Relaxed structures: I-4 ZnAl2Se4(100) on Fdd2 TiP2S6(100)

2 cells of ZnAl2Se4(100) on 1 of TiP2S6(100), with [010] along [010]; the film is strained by −0.1% and −2.9% in the plane and +1.8% along its normal. The learned potential PET-MAD placed the film on the substrate, for up to three pairs of terminations. DFT then relaxed up to 6 Å on each side of the interface, with the rest of the substrate held and the rest of the film rigid, and the same atoms of each slab alone.

The strained slab of I-4 ZnAl2Se4(100) alone (28 Al, 56 Se and 14 Zn atoms), relaxed in r2SCAN+rVV10:
98
Lattice="11.07 0 0 -5.535 10.5319 0 0 0 33.6" pbc="T T F"
Se 4.292 0.348 6.71
Se 9.827 0.348 6.71
Se 1.628 3.189 6.822
Se 7.164 3.188 6.822
Al 3.017 1.716 8.046
Al 8.552 1.716 8.046
Zn -0.119 10.128 8.571
Zn 5.417 10.128 8.571
Al 0.588 3.98 8.672
Al 6.123 3.98 8.672
Se -1.209 2.986 9.739
Se 4.326 2.986 9.739
Se 1.635 5.85 9.664
Se 7.17 5.85 9.663
Se -1.252 8.275 9.714
Se 4.284 8.275 9.714
Se 1.665 0.609 9.787
Se 7.2 0.609 9.786
Al -2.569 9.681 11.146
Al 2.966 9.681 11.146
Zn 3.01 4.449 11.187
Zn 8.545 4.449 11.187
Al 0.203 7.065 11.161
Al 5.738 7.065 11.161
Se 4.394 0.545 12.487
Se 9.929 0.545 12.487
Se 1.52 3.026 12.538
Se 7.055 3.026 12.538
Se -3.86 8.28 12.586
Se 1.675 8.28 12.586
Se -1.193 5.845 12.66
Se 4.342 5.845 12.66
Al 2.983 1.781 13.967
Al 8.518 1.781 13.967
Al 0.217 4.424 13.969
Al 5.752 4.424 13.969
Zn 0.216 9.679 13.971
Zn 5.751 9.679 13.971
Se 1.628 5.814 15.31
Se 7.163 5.814 15.31
Se -1.097 3.025 15.39
Se 4.438 3.025 15.39
Se -1.242 8.289 15.367
Se 4.293 8.289 15.367
Se 1.573 0.549 15.45
Se 7.108 0.549 15.45
Zn 2.984 4.413 16.793
Zn 8.519 4.413 16.793
Al 0.216 7.047 16.79
Al 5.751 7.047 16.79
Al -2.55 9.69 16.792
Al 2.985 9.69 16.792
Se 4.395 0.548 18.132
Se 9.93 0.548 18.132
Se 1.526 3.023 18.19
Se 7.061 3.023 18.19
Se -3.865 8.291 18.213
Se 1.67 8.291 18.213
Se -1.194 5.815 18.273
Se 4.341 5.815 18.273
Al 2.983 1.781 19.613
Al 8.518 1.781 19.613
Al 0.217 4.424 19.614
Al 5.752 4.424 19.614
Zn 0.216 9.679 19.616
Zn 5.751 9.679 19.616
Se -1.097 3.025 21.035
Se 4.438 3.025 21.035
Se 1.628 5.814 20.955
Se 7.163 5.814 20.955
Se -1.242 8.289 21.012
Se 4.293 8.289 21.012
Se 1.579 0.543 21.095
Se 7.114 0.543 21.095
Zn 2.961 4.422 22.429
Zn 8.496 4.422 22.429
Al 0.229 7.058 22.427
Al 5.764 7.058 22.427
Al -2.534 9.685 22.45
Al 3.001 9.685 22.45
Se 4.31 0.594 23.818
Se 9.845 0.594 23.818
Se 1.631 2.969 23.865
Se 7.166 2.969 23.865
Se -1.205 5.844 23.925
Se 4.33 5.844 23.925
Se -3.851 8.27 23.868
Se 1.684 8.27 23.868
Al -0.162 3.985 24.932
Al 5.373 3.985 24.932
Zn -4.965 10.11 25.026
Zn 0.57 10.11 25.026
Al 2.959 1.714 25.551
Al 8.494 1.714 25.551
Se -1.202 3.193 26.785
Se 4.333 3.193 26.785
Se 1.679 0.344 26.884
Se 7.214 0.344 26.884
